Relaxed point defects in La3Sb5O12 (I-43m)

Each is one defect in a periodic cell, named by the atoms that it adds and removes. Nearby atoms may have rearranged, and its site needn't be the most stable one. Unless it was free, the lattice is the bulk crystal's, which may come from another functional.

Fe in place of one Sb atom (FeLa12O48Sb19, charge -1, atomic moments summing to 3.9 μB), loosely relaxed in r2SCAN:
80
Lattice="0 0 -11.1922 0 11.1922 0 11.1922 0 0" pbc="T T T"
Sb 8.05 0.015 -11.181
La 5.562 2.796 -11.174
Sb 0 3.123 -11.189
La 2.802 5.556 -11.181
Sb 0.021 8.042 -11.177
O 4.326 1.079 -10.112
O 1.082 4.335 -10.113
O 10.123 6.814 -10.108
O 6.82 10.12 -10.11
O 6.72 4.51 -9.98
O 4.514 6.713 -9.984
O 7.478 1.533 -9.66
O 9.658 3.681 -9.663
O 1.536 7.469 -9.659
O 3.685 9.651 -9.667
O 4.128 4.124 -9.405
O 7.149 7.147 -9.36
Sb 5.564 5.56 -8.775
La 5.557 0.014 -8.396
Sb 8.378 2.802 -8.391
La 0.019 5.557 -8.392
Sb 2.806 8.373 -8.392
Sb 8.395 8.391 -8.413
Sb -0.001 0 -8.078
Fe 3.224 3.224 -7.971
O 9.657 1.527 -7.516
O 1.531 9.653 -7.518
O 4.126 1.79 -7.07
O 1.792 4.125 -7.07
O 9.283 7.117 -7.134
O 7.118 9.272 -7.135
O 1.084 1.082 -6.871
O 10.115 10.113 -6.839
O 6.717 1.208 -6.686
O 9.931 4.509 -6.684
O 1.223 6.719 -6.685
O 4.513 9.926 -6.686
La 2.801 0.01 -5.643
Sb 5.564 2.416 -5.634
La 0.019 2.801 -5.64
Sb 2.427 5.566 -5.628
Sb 8.701 5.591 -5.6
La 11.189 8.399 -5.594
Sb 5.597 8.696 -5.602
La 8.4 11.185 -5.591
O 4.509 1.21 -4.482
O 1.222 4.509 -4.477
O 9.939 6.672 -4.521
O 6.672 9.94 -4.524
O 10.126 1.086 -4.383
O 1.09 10.122 -4.383
O 9.28 4.057 -4.076
O 1.847 7.14 -4.054
O 4.063 9.274 -4.075
O 7.147 1.831 -4.049
O 1.537 1.535 -3.723
O 9.668 9.663 -3.695
Sb 0.023 0.019 -3.153
Sb 2.806 2.801 -2.816
Sb 8.394 2.776 -2.803
La 11.187 5.598 -2.797
Sb 2.784 8.389 -2.803
Sb 8.397 8.392 -2.804
La 5.599 11.184 -2.797
Sb 5.595 5.588 -2.496
O 7.117 4.056 -1.922
O 4.06 7.113 -1.922
O 3.686 1.526 -1.539
O 1.531 3.677 -1.538
O 9.667 7.505 -1.528
O 7.502 9.665 -1.531
O 4.514 4.507 -1.259
O 6.674 6.67 -1.258
O 6.819 1.084 -1.074
O 10.113 4.353 -1.082
O 1.086 6.81 -1.074
O 4.346 10.106 -1.086
La 8.399 5.6 -0.009
La 5.6 8.395 -0.01
Sb 3.118 11.189 0

Fe in place of one Sb atom (FeLa12O48Sb19, charge +1, atomic moments summing to 3.8 μB), loosely relaxed in r2SCAN:
80
Lattice="0 0 -11.1922 0 11.1922 0 11.1922 0 0" pbc="T T T"
La 5.597 2.782 -11.186
La 2.83 5.527 -11.163
Sb 0.044 8.018 -11.154
Sb 0.093 3.009 -11.1
O 4.292 1.077 -10.161
O 10.158 6.764 -10.094
O 6.819 10.129 -10.126
O 6.731 4.508 -9.972
O 4.553 6.662 -9.976
O 1.378 3.962 -9.814
O 7.485 1.556 -9.704
O 3.681 9.641 -9.693
O 9.779 3.651 -9.611
O 1.556 7.411 -9.64
O 4.086 4.057 -9.401
O 7.153 7.114 -9.288
Sb 5.704 5.649 -8.748
La 5.552 0.044 -8.465
Sb 8.398 2.794 -8.413
La 0.033 5.527 -8.363
Sb 2.806 8.384 -8.393
Sb 8.419 8.409 -8.382
Fe 2.851 3.296 -8.344
Sb 11.147 11.166 -8.103
O 9.596 1.472 -7.504
O 1.504 9.643 -7.526
O 3.794 2.192 -7.402
O 7.112 9.327 -7.167
O 1.801 4.061 -7.107
O 9.29 7.13 -7.102
O 1.033 1.08 -6.912
O 10.073 10.072 -6.862
O 6.582 1.302 -6.709
O 9.958 4.515 -6.652
O 4.492 10.028 -6.714
O 1.229 6.662 -6.644
La 2.735 0.041 -5.659
La 8.37 0.003 -5.657
La 0.012 2.783 -5.601
Sb 8.731 5.603 -5.576
La 11.17 8.393 -5.596
Sb 5.563 8.773 -5.639
Sb 5.697 2.548 -5.494
Sb 2.455 5.654 -5.487
O 4.486 1.296 -4.613
O 6.649 9.996 -4.552
O 1.232 4.507 -4.464
O 9.962 6.673 -4.484
O 10.077 1.066 -4.392
O 1.076 10.13 -4.39
O 7.112 1.95 -4.079
O 4.032 9.324 -4.093
O 9.314 4.061 -4.027
O 1.9 7.117 -4.043
O 1.497 1.557 -3.716
O 9.663 9.649 -3.705
Sb 11.155 11.176 -3.149
Sb 2.785 2.792 -2.795
Sb 8.425 2.786 -2.77
La 11.175 5.565 -2.756
Sb 2.815 8.412 -2.782
Sb 8.403 8.37 -2.795
La 5.538 11.189 -2.828
Sb 5.622 5.603 -2.46
O 7.172 4.062 -1.877
O 4.091 7.129 -1.914
O 3.697 1.472 -1.597
O 9.675 7.47 -1.52
O 7.491 9.652 -1.538
O 1.585 3.65 -1.415
O 4.545 4.517 -1.232
O 6.709 6.674 -1.225
O 6.809 1.065 -1.126
O 4.328 10.068 -1.128
O 10.23 4.296 -0.967
O 1.1 6.762 -1.04
La 8.441 5.566 -0.018
La 5.599 8.396 -0.026
Sb 3.097 11.164 -0.044
Sb 8.057 11.178 -0.05

Fe in place of one Sb atom (FeLa12O48Sb19, charge +3, atomic moments summing to 1.9 μB), loosely relaxed in r2SCAN:
80
Lattice="0 0 -11.1922 0 11.1922 0 11.1922 0 0" pbc="T T T"
Sb 3.155 0.012 -11.18
Sb 0.016 3.148 -11.184
Sb 8.084 0.053 -11.142
Sb 0.057 8.074 -11.141
O 4.418 1.059 -10.132
O 1.07 4.404 -10.131
O 10.09 6.833 -10.143
O 6.848 10.084 -10.141
O 6.669 4.57 -10.043
O 4.575 6.662 -10.043
O 7.51 1.514 -9.683
O 9.653 3.725 -9.66
O 1.515 7.508 -9.68
O 3.726 9.647 -9.657
O 7.171 7.166 -9.362
O 4.017 4.009 -9.24
Sb 5.747 5.742 -8.772
Sb 8.399 2.795 -8.402
La 11.152 5.581 -8.412
Sb 2.798 8.392 -8.398
Sb 8.424 8.418 -8.353
La 5.592 11.15 -8.412
Sb 0.014 0.01 -8.044
Fe 3.254 3.251 -7.944
O 9.652 1.535 -7.474
O 1.538 9.645 -7.466
O 4.016 1.956 -7.181
O 1.955 4.012 -7.185
O 9.245 7.111 -7.066
O 7.118 9.236 -7.063
O 1.068 1.064 -6.79
O 10.097 10.096 -6.818
O 6.666 1.151 -6.625
O 9.935 4.586 -6.607
O 1.144 6.66 -6.624
O 4.597 9.941 -6.602
La 11.151 2.782 -5.613
Sb 8.537 5.566 -5.628
La 11.093 8.396 -5.551
Sb 5.569 8.536 -5.625
La 8.4 11.092 -5.551
La 2.786 11.151 -5.611
Sb 5.746 2.421 -5.45
Sb 2.419 5.742 -5.454
O 4.572 1.149 -4.531
O 1.141 4.573 -4.537
O 10.09 1.052 -4.358
O 1.056 10.087 -4.36
O 9.257 6.94 -4.251
O 6.942 9.257 -4.25
O 9.243 4.126 -4.084
O 4.13 9.236 -4.081
O 7.17 1.824 -4.028
O 1.83 7.166 -4.028
O 1.516 1.512 -3.683
O 9.585 9.583 -3.738
Sb 0.056 0.051 -3.118
Sb 8.344 8.343 -2.853
Sb 2.799 2.794 -2.8
Sb 8.422 2.838 -2.777
La 11.091 5.643 -2.799
Sb 2.839 8.418 -2.775
La 5.643 11.092 -2.795
Sb 5.57 5.568 -2.657
O 7.115 4.126 -1.959
O 4.127 7.109 -1.957
O 6.942 6.942 -1.933
O 9.585 7.458 -1.613
O 7.464 9.584 -1.611
O 3.728 1.536 -1.545
O 1.539 3.724 -1.547
O 4.598 4.591 -1.253
O 6.847 1.054 -1.111
O 10.099 4.374 -1.099
O 1.057 6.835 -1.108
O 4.374 10.093 -1.098
La 8.4 5.644 -0.105
La 5.646 8.396 -0.102
La 5.591 2.782 -0.042
La 2.788 5.581 -0.045

Fe in place of one Sb atom (FeLa12O48Sb19, charge -3, atomic moments summing to 3.8 μB), loosely relaxed in r2SCAN:
80
Lattice="0 0 -11.1922 0 11.1922 0 11.1922 0 0" pbc="T T T"
Sb 8.043 0.032 -11.186
Sb 0.038 8.035 -11.182
La 5.494 2.836 -11.132
La 2.839 5.483 -11.129
La 8.303 5.601 -11.052
La 5.603 8.298 -11.052
O 4.453 0.912 -10.175
O 0.919 4.433 -10.17
O 10.14 6.826 -10.105
O 6.839 10.135 -10.103
O 3.596 3.586 -10.014
O 6.574 4.513 -9.795
O 4.518 6.568 -9.794
O 9.56 3.714 -9.651
O 3.711 9.559 -9.651
O 7.46 1.545 -9.626
O 1.551 7.443 -9.623
O 7.38 7.378 -9.617
Sb 8.494 8.49 -8.457
La 5.597 0.015 -8.389
Sb 8.326 2.819 -8.353
La 0.019 5.59 -8.389
Sb 2.821 8.32 -8.351
Sb 5.447 5.442 -8.347
Fe 3.489 3.484 -8.161
Sb 11.185 11.185 -8.064
O 9.653 1.541 -7.514
O 1.539 9.647 -7.515
O 9.306 7.15 -7.164
O 7.154 9.307 -7.167
O 4.11 1.847 -7.074
O 1.851 4.11 -7.074
O 1.088 1.085 -6.888
O 10.151 10.151 -6.76
O 6.721 1.246 -6.678
O 9.936 4.532 -6.68
O 1.252 6.72 -6.678
O 4.536 9.936 -6.68
La 2.819 0.032 -5.669
Sb 5.498 2.446 -5.69
La 0.038 2.817 -5.666
Sb 2.455 5.498 -5.69
La 8.4 0.041 -5.567
Sb 8.703 5.63 -5.619
La 0.04 8.397 -5.568
Sb 5.635 8.704 -5.62
O 4.519 1.203 -4.491
O 1.211 4.519 -4.49
O 9.948 6.696 -4.526
O 6.697 9.955 -4.53
O 10.148 1.111 -4.382
O 1.112 10.144 -4.384
O 9.268 4.075 -4.077
O 4.082 9.256 -4.075
O 7.185 1.816 -4.011
O 1.822 7.181 -4.012
O 1.542 1.538 -3.764
O 9.686 9.686 -3.686
Sb 0.048 0.046 -3.157
Sb 2.797 2.789 -2.805
Sb 8.396 2.804 -2.778
La 11.184 5.608 -2.786
Sb 2.809 8.39 -2.777
Sb 8.416 8.417 -2.776
La 5.614 11.183 -2.785
Sb 5.608 5.609 -2.51
O 7.108 4.075 -1.915
O 4.075 7.104 -1.907
O 3.653 1.451 -1.577
O 1.455 3.636 -1.576
O 9.705 7.542 -1.527
O 7.532 9.704 -1.531
O 4.489 4.485 -1.37
O 6.657 6.655 -1.221
O 6.812 1.1 -1.07
O 10.042 4.403 -1.083
O 1.099 6.8 -1.068
O 4.409 10.039 -1.079
Sb 11.117 3.157 -0.021
Sb 3.163 11.118 -0.02

Fe in place of one Sb atom (FeLa12O48Sb19, charge -2, atomic moments summing to 3.2 μB), loosely relaxed in r2SCAN:
80
Lattice="0 0 -11.1922 0 11.1922 0 11.1922 0 0" pbc="T T T"
Sb 8.071 0.023 -11.189
La 5.547 2.789 -11.16
La 2.795 5.545 -11.165
La 8.379 5.614 -11.175
Sb 0.023 8.062 -11.184
La 5.62 8.377 -11.183
O 4.354 1.045 -10.134
O 1.049 4.358 -10.136
O 10.119 6.84 -10.119
O 6.854 10.113 -10.121
O 6.708 4.491 -9.955
O 4.497 6.712 -9.967
O 7.481 1.526 -9.662
O 9.636 3.685 -9.672
O 1.529 7.476 -9.66
O 3.692 9.632 -9.675
O 4.093 4.111 -9.39
O 7.195 7.189 -9.411
Sb 5.472 5.477 -8.755
Sb 8.366 2.801 -8.391
La 11.185 5.575 -8.394
Sb 2.806 8.364 -8.391
Sb 8.411 8.401 -8.422
La 5.577 11.171 -8.395
Sb 11.185 11.184 -8.064
Fe 3.283 3.246 -7.7
O 9.656 1.532 -7.519
O 1.534 9.652 -7.519
O 4.164 1.644 -7.156
O 1.689 4.185 -7.154
O 9.277 7.111 -7.138
O 7.116 9.261 -7.139
O 1.072 1.069 -6.852
O 10.123 10.125 -6.804
O 6.727 1.213 -6.705
O 9.912 4.5 -6.688
O 1.22 6.737 -6.701
O 4.504 9.892 -6.693
Sb 5.479 2.443 -5.733
La 0.015 2.803 -5.652
Sb 2.449 5.497 -5.722
La 2.81 11.191 -5.653
La 8.387 0.026 -5.579
Sb 8.701 5.589 -5.595
La 0.018 8.39 -5.579
Sb 5.595 8.692 -5.593
O 4.498 1.236 -4.503
O 1.248 4.5 -4.502
O 9.936 6.671 -4.519
O 6.671 9.942 -4.528
O 10.138 1.097 -4.379
O 1.097 10.134 -4.375
O 9.286 4.052 -4.075
O 4.056 9.275 -4.075
O 7.203 1.779 -3.989
O 1.781 7.195 -3.994
O 1.544 1.542 -3.729
O 9.677 9.678 -3.685
Sb 0.029 0.03 -3.148
La 5.622 0.028 -2.819
Sb 2.812 2.807 -2.827
Sb 8.417 2.768 -2.778
La 0.028 5.615 -2.814
Sb 2.773 8.408 -2.781
Sb 8.404 8.405 -2.805
Sb 5.586 5.58 -2.483
O 7.117 4.05 -1.917
O 4.054 7.109 -1.922
O 3.69 1.523 -1.552
O 1.525 3.68 -1.553
O 9.675 7.52 -1.533
O 7.516 9.679 -1.537
O 6.674 6.668 -1.264
O 4.51 4.503 -1.245
O 6.827 1.092 -1.065
O 10.117 4.404 -1.078
O 1.09 6.82 -1.065
O 4.407 10.115 -1.081
Sb 11.171 3.138 -0.012
Sb 3.139 11.167 -0.016

Fe in place of one Sb atom (FeLa12O48Sb19, atomic moments summing to 4.7 μB), loosely relaxed in r2SCAN:
80
Lattice="0 0 -11.1922 0 11.1922 0 11.1922 0 0" pbc="T T T"
Sb 8.035 0.007 -11.188
La 5.553 2.788 -11.16
La 2.793 5.544 -11.161
Sb 0.013 8.033 -11.185
O 4.209 1.138 -10.054
O 1.139 4.201 -10.055
O 10.133 6.786 -10.112
O 6.79 10.129 -10.112
O 6.69 4.508 -9.969
O 4.512 6.687 -9.97
O 7.46 1.538 -9.657
O 9.665 3.673 -9.674
O 1.54 7.451 -9.655
O 3.678 9.66 -9.672
O 4.086 4.084 -9.301
O 7.128 7.123 -9.308
Sb 5.616 5.613 -8.75
La 5.554 0.032 -8.404
Sb 8.388 2.796 -8.396
La 0.037 5.549 -8.4
Sb 2.8 8.382 -8.395
Sb 8.397 8.391 -8.399
Fe 3.087 3.086 -8.11
Sb 11.189 11.186 -8.114
O 9.663 1.518 -7.52
O 1.522 9.659 -7.52
O 4.085 1.898 -7.108
O 1.9 4.084 -7.111
O 9.296 7.125 -7.13
O 7.13 9.288 -7.131
O 1.137 1.138 -6.99
O 10.12 10.116 -6.855
O 6.689 1.226 -6.685
O 9.97 4.511 -6.682
O 1.236 6.688 -6.685
O 4.515 9.971 -6.683
La 2.795 0.033 -5.649
Sb 5.617 2.446 -5.579
La 0.037 2.796 -5.645
Sb 2.455 5.615 -5.579
Sb 8.733 5.59 -5.602
La 11.186 8.395 -5.614
Sb 5.594 8.734 -5.603
La 8.399 11.182 -5.616
O 4.512 1.224 -4.506
O 1.236 4.51 -4.506
O 9.958 6.675 -4.517
O 6.677 9.962 -4.52
O 10.134 1.083 -4.409
O 1.087 10.13 -4.409
O 7.128 1.882 -4.068
O 9.295 4.061 -4.068
O 1.889 7.126 -4.069
O 4.068 9.291 -4.066
O 1.54 1.538 -3.744
O 9.67 9.665 -3.706
Sb 0.015 0.01 -3.163
Sb 2.801 2.797 -2.811
Sb 8.397 2.793 -2.801
La 11.186 5.578 -2.798
Sb 2.8 8.395 -2.799
Sb 8.402 8.395 -2.802
La 5.58 11.18 -2.794
Sb 5.595 5.589 -2.461
O 7.131 4.062 -1.903
O 4.068 7.127 -1.904
O 3.678 1.52 -1.532
O 1.522 3.671 -1.534
O 9.669 7.492 -1.53
O 7.495 9.665 -1.533
O 4.515 4.51 -1.223
O 6.677 6.674 -1.234
O 6.79 1.082 -1.067
O 10.121 4.336 -1.076
O 1.085 6.785 -1.065
O 4.334 10.116 -1.074
Sb 11.19 3.077 -0.005
La 8.401 5.579 -0.013
La 5.584 8.399 -0.012
Sb 3.08 11.19 -0.002

Fe in place of one Sb atom (FeLa12O48Sb19, charge +2, atomic moments summing to 2.9 μB), loosely relaxed in r2SCAN:
80
Lattice="0 0 -11.1922 0 11.1922 0 11.1922 0 0" pbc="T T T"
La 5.537 2.788 -11.152
Sb 11.18 3.175 -11.162
La 8.408 5.633 -11.186
O 1.07 4.471 -10.152
O 10.194 6.889 -10.201
O 6.683 10.114 -10.173
O 4.176 1.126 -10.067
O 6.669 4.518 -9.984
O 4.511 6.682 -10.022
O 3.658 9.784 -9.889
O 1.516 7.593 -9.791
O 7.468 1.526 -9.669
O 9.654 3.737 -9.654
O 4.043 4.071 -9.313
O 7.131 7.132 -9.336
Sb 5.59 5.609 -8.762
Sb 2.779 8.509 -8.542
La 5.536 0.041 -8.405
Sb 2.782 2.796 -8.399
Sb 8.389 2.802 -8.391
La 11.18 5.649 -8.398
Sb 8.383 8.398 -8.414
Sb 11.179 0.032 -8.02
O 9.654 1.54 -7.457
O 1.551 9.691 -7.507
O 4.045 1.887 -7.124
O 1.903 4.09 -7.105
O 9.306 7.137 -7.147
O 7.102 9.283 -7.136
O 10.164 10.108 -6.753
O 1.07 1.044 -6.724
O 6.668 1.208 -6.677
O 9.986 4.513 -6.676
O 1.286 6.715 -6.68
O 4.488 9.965 -6.677
Sb 2.491 5.533 -5.66
Sb 5.634 8.714 -5.681
La 8.408 0.007 -5.561
Sb 5.588 2.428 -5.586
Sb 8.754 5.59 -5.6
La 11.181 2.795 -5.54
La 0.063 8.387 -5.53
La 2.785 11.128 -5.524
O 4.506 1.171 -4.513
O 1.286 4.514 -4.478
O 10.032 6.652 -4.537
O 6.648 9.934 -4.522
O 10.194 0.992 -4.302
O 7.13 1.852 -4.059
O 9.304 4.042 -4.054
O 1.87 7.187 -4.006
O 3.983 9.288 -4.034
O 9.715 9.66 -3.66
O 1.326 9.812 -3.726
O 1.517 1.402 -3.601
Sb 11.17 11.165 -2.923
Sb 8.382 2.775 -2.792
La 0.066 5.661 -2.803
Sb 2.749 8.426 -2.767
Sb 8.412 8.386 -2.808
La 5.499 11.087 -2.81
Sb 2.779 2.651 -2.684
Sb 5.633 5.51 -2.481
O 7.1 4.056 -1.909
O 3.984 7.157 -1.906
O 7.4 9.618 -1.576
O 1.551 3.688 -1.504
O 9.711 7.532 -1.53
O 3.656 1.303 -1.408
O 1.325 7.465 -1.382
O 3.557 9.769 -1.422
O 6.647 6.672 -1.262
O 4.49 4.518 -1.225
O 6.683 1.021 -1.08
O 10.164 4.44 -1.085
La 2.785 5.671 -0.065
La 5.499 8.385 -0.108
Fe 3.538 11.133 -0.059
Sb 11.17 8.267 -0.028
Sb 7.97 11.188 -0.007
